Relaxed structures from a DFT study of rutile TiO2 with 1 Al for Ti and 1 Ta for Ti in 8 formula units; lowest arrangement found, (110) film at 0% biaxial strain

They can include metastable forms, forms that only their symmetry keeps from distorting, and reference structures, such as a clean host or a free molecule. Many lattices were held, and may come from another functional. Learned potentials proposed many of the starting structures, and made any amorphous part.

A crystal, started in the rutile structure (AlTaTi6O16), relaxed in PBEsol while clamped as a (110) film:
{"group": "Cm", "cell": {"a": 13.456, "b": 6.508, "c": 6.481, "beta": 118.76}, "sites": [["Al", "2a", 0.3758, 0, 0.8771], ["O", "2a", 0.0027, 0, 0.7002], ["O", "2a", 0.004, 0, 0.3109], ["O", "2a", 0.2513, 0.5, 0.0573], ["O", "2a", 0.2526, 0.5, 0.4483], ["O", "2a", 0.2546, 0, 0.9494], ["O", "2a", 0.2553, 0, 0.5641], ["O", "2a", 0.4972, 0, 0.8021], ["O", "2a", 0.4987, 0, 0.1923], ["O", "4b", 0.1255, 0.1979, 0.1259], ["O", "4b", 0.1273, 0.3047, 0.6277], ["O", "4b", 0.3765, 0.303, 0.8788], ["O", "4b", 0.3786, 0.1979, 0.3776], ["Ta", "2a", 0.2505, 0, 0.259], ["Ti", "2a", 0.0068, 0.5, 0.489], ["Ti", "2a", 0.1184, 0.5, 0.0966], ["Ti", "2a", 0.1252, 0, 0.6394], ["Ti", "2a", 0.2528, 0.5, 0.7408], ["Ti", "2a", 0.3736, 0.5, 0.3734], ["Ti", "2a", 0.4922, 0.5, 0.0025]]}

A crystal, started in the rutile structure (AlTaTi6O16), relaxed in r2SCAN+rVV10 while clamped as a (110) film:
{"group": "Cm", "cell": {"a": 13.474, "b": 6.495, "c": 6.461, "beta": 118.63}, "sites": [["Al", "2a", 0.3758, 0, 0.8769], ["O", "2a", 0.0029, 0, 0.7002], ["O", "2a", 0.0038, 0, 0.3099], ["O", "2a", 0.251, 0.5, 0.0566], ["O", "2a", 0.2522, 0.5, 0.4481], ["O", "2a", 0.255, 0, 0.9494], ["O", "2a", 0.2556, 0, 0.5643], ["O", "2a", 0.497, 0, 0.8022], ["O", "2a", 0.498, 0, 0.1917], ["O", "4b", 0.1257, 0.1977, 0.1261], ["O", "4b", 0.1272, 0.3045, 0.6274], ["O", "4b", 0.3764, 0.3023, 0.8782], ["O", "4b", 0.3784, 0.1981, 0.3777], ["Ta", "2a", 0.2508, 0, 0.2571], ["Ti", "2a", 0.007, 0.5, 0.4917], ["Ti", "2a", 0.118, 0.5, 0.0995], ["Ti", "2a", 0.1256, 0, 0.6359], ["Ti", "2a", 0.2534, 0.5, 0.7447], ["Ti", "2a", 0.3735, 0.5, 0.3748], ["Ti", "2a", 0.4924, 0.5, 0.0004]]}

A crystal, started in the rutile structure (AlTaTi6O16), relaxed in LDA while clamped as a (110) film:
{"group": "Cm", "cell": {"a": 13.353, "b": 6.455, "c": 6.417, "beta": 118.68}, "sites": [["Al", "2a", 0.376, 0, 0.8767], ["O", "2a", 0.0029, 0, 0.7003], ["O", "2a", 0.0038, 0, 0.3097], ["O", "2a", 0.2512, 0.5, 0.0568], ["O", "2a", 0.2515, 0.5, 0.4473], ["O", "2a", 0.255, 0, 0.9491], ["O", "2a", 0.255, 0, 0.5634], ["O", "2a", 0.4974, 0, 0.8012], ["O", "2a", 0.4986, 0, 0.1931], ["O", "4b", 0.125, 0.1981, 0.1251], ["O", "4b", 0.1275, 0.3041, 0.6282], ["O", "4b", 0.3763, 0.3022, 0.8778], ["O", "4b", 0.379, 0.1985, 0.3787], ["Ta", "2a", 0.2507, 0, 0.2547], ["Ti", "2a", 0.0071, 0.5, 0.4948], ["Ti", "2a", 0.1183, 0.5, 0.1026], ["Ti", "2a", 0.1252, 0, 0.6318], ["Ti", "2a", 0.2531, 0.5, 0.7467], ["Ti", "2a", 0.3734, 0.5, 0.376], ["Ti", "2a", 0.4925, 0.5, 0.9987]]}
